Relaxed surfaces of Cd4TeSeS2 (I-42m)

Miller indices refer to the conventional cell with roughly a = 6.2 Å, c = 12.3 Å. A slab's termination, or an adsorbate's site, needn't be the most stable one. Unless it was free, the lattice is the bulk crystal's, which may come from another functional.

A (110) slab (12 Cd, 6 S, 3 Se and 3 Te atoms), relaxed in r2SCAN+rVV10 with the first 8 atoms held:
24
Lattice="7.4277 0 0 -2.4348 7.0172 0 0 0 25.2386" pbc="T T F"
Te 0 0 11.496
Cd 2.64 0.879 11.496
Se 2.496 3.509 11.496
Cd 5.028 4.235 11.496
S 3.714 0 13.649
S -1.217 3.509 13.649
Cd 1.159 4.46 13.556
Cd 6.09 0.952 13.742
Te 2.4 3.577 6.853
Se 7.38 0.034 6.981
Cd 2.186 1.01 7.81
Cd 4.756 4.621 7.81
Cd 6.152 0.907 9.123
Cd 1.265 4.385 9.278
S -1.157 3.465 9.412
S 1.341 6.974 9.412
Se 7.423 0.003 15.834
Cd 2.543 0.718 15.821
Te 2.506 3.501 15.8
Cd 5.148 4.379 15.821
Cd 5.788 1.167 17.503
Cd 0.819 4.702 17.613
S 3.619 0.087 18.021
S 6.097 3.57 18.021

A (102) slab (20 Cd, 10 S, 5 Se and 5 Te atoms), relaxed in r2SCAN+rVV10:
40
Lattice="6.0898 0 0 0 17.1712 0 0 0 23.2407" pbc="T T F"
Te 6.028 0.037 6.91
Se 5.99 8.695 7.166
S 6.087 4.187 7.292
S 0.052 12.748 7.269
Cd 0.931 6.417 7.74
Cd 1.133 14.902 7.792
Cd 1.354 2.196 7.867
Cd 1.296 10.714 7.946
Cd 4.608 12.794 9.267
Cd 4.73 0.025 9.394
Cd 4.694 4.107 9.394
Te 3.158 6.448 9.391
Se 3.179 15.024 9.401
Cd 4.816 8.718 9.523
S 3.168 2.067 9.558
S 3.179 10.695 9.566
S 0.099 17.139 11.54
Cd 1.572 2.079 11.571
Se 0.067 4.266 11.62
Te 0.073 12.852 11.62
Cd 1.712 15.127 11.582
Cd 1.572 6.453 11.67
S 0.099 8.564 11.701
Cd 1.712 10.576 11.658
S 3.168 6.465 13.683
S 3.179 15.009 13.674
Cd 4.816 16.986 13.718
Te 3.158 2.084 13.85
Cd 4.694 4.425 13.847
Cd 4.73 8.508 13.846
Se 3.179 10.679 13.84
Cd 4.608 12.91 13.974
Cd 1.296 14.99 15.295
Cd 1.354 6.336 15.374
Cd 1.133 10.801 15.449
Cd 0.931 2.115 15.501
S 6.087 4.346 15.949
S 0.052 12.955 15.972
Se 5.99 17.009 16.074
Te 6.028 8.496 16.331

A (001) slab (12 Cd, 6 S, 3 Se and 3 Te atoms), relaxed in r2SCAN+rVV10 with the first 14 atoms held:
24
Lattice="6.0898 0 0 0 6.0898 0 0 0 32.5362" pbc="T T F"
Te 0 0 11.601
Se 3.045 3.045 11.601
Cd 4.501 1.588 13.242
Cd 1.588 4.501 13.242
S 3.045 0 14.627
S 0 3.045 14.627
Cd 1.456 1.456 16.011
Cd 4.633 4.633 16.011
Se 0 0 17.653
Te 3.045 3.045 17.653
Cd 4.633 1.456 19.294
Cd 1.456 4.633 19.294
S 3.045 0 20.679
S 0 3.045 20.679
Cd 1.478 4.612 8.368
S 3.189 0.109 8.509
S 5.981 2.9 8.509
Cd 1.604 1.568 9.935
Cd 4.521 4.486 9.935
Cd 1.548 1.542 22.082
Cd 4.548 4.541 22.082
Se 3.289 2.801 23.658
Te 5.81 0.28 23.875
Cd 1.567 4.523 23.928

A (103) slab (32 Cd, 16 S, 8 Se and 8 Te atoms), relaxed in r2SCAN+rVV10 with the first 22 atoms held:
64
Lattice="11.3728 0 0 3.2609 11.7349 0 0 0 27.8339" pbc="T T F"
Cd 5.497 3.144 11.744
Cd 7.127 9.012 11.744
Te 8.072 4.078 12.235
Te 9.702 9.945 12.235
Cd 9.796 1.95 12.726
Cd 11.426 7.817 12.726
S 12.128 2.95 13.076
S 13.758 8.818 13.076
Cd 2.378 0.988 13.353
Cd 4.008 6.855 13.353
Se 4.811 1.823 13.917
Se 6.441 7.691 13.917
Cd 8.095 5.72 14.481
Cd 9.725 11.587 14.481
S 8.867 0.696 14.758
S 10.497 6.564 14.758
Cd 11.979 4.504 15.108
Cd 13.609 10.371 15.108
Te 3.18 5.437 15.599
Te 4.811 11.304 15.599
Cd 4.904 3.309 16.09
Cd 6.535 9.176 16.09
Se 6.344 10.709 6.977
S 8.955 4.015 7.968
S 10.505 9.756 8.001
Cd 8.072 9.324 8.084
Te 1.887 2.95 8.533
Te 3.335 8.835 8.484
Cd 7.125 2.775 8.732
Cd 10.649 2.398 8.925
Cd 12.105 8.165 8.99
Cd 2.881 0.38 9.056
Cd 4.769 6.917 9.734
S 7.24 7.454 9.711
S 5.463 1.486 9.778
Cd 10.503 11.321 9.946
Cd 8.922 5.595 10.014
Se 9.716 0.506 10.499
Se 11.394 6.257 10.609
Cd 1.667 4.169 11.004
Cd 3.259 10.14 10.99
S 4.013 5.209 11.397
S 5.617 11.077 11.387
S 7.266 4.285 16.435
S 8.868 10.192 16.45
Cd 10.357 8.149 16.823
Cd 8.8 2.207 16.85
Se 11.313 3.149 17.278
Se 12.826 9.095 17.283
Cd 3.181 7.191 17.817
Cd 1.622 1.134 17.898
S 4.11 1.878 18.07
Cd 7.431 6.146 18.084
S 5.6 7.889 18.107
Cd 11.446 5.236 18.828
Cd 9.021 11.349 18.788
Cd 13.215 11.112 18.929
Cd 3.326 3.839 19.103
Te 7.984 1.224 19.294
Te 9.599 7.142 19.37
Cd 5.894 9.899 19.73
S 2.339 5.824 19.839
S 4.066 11.568 19.863
Se 8.084 10.227 20.842
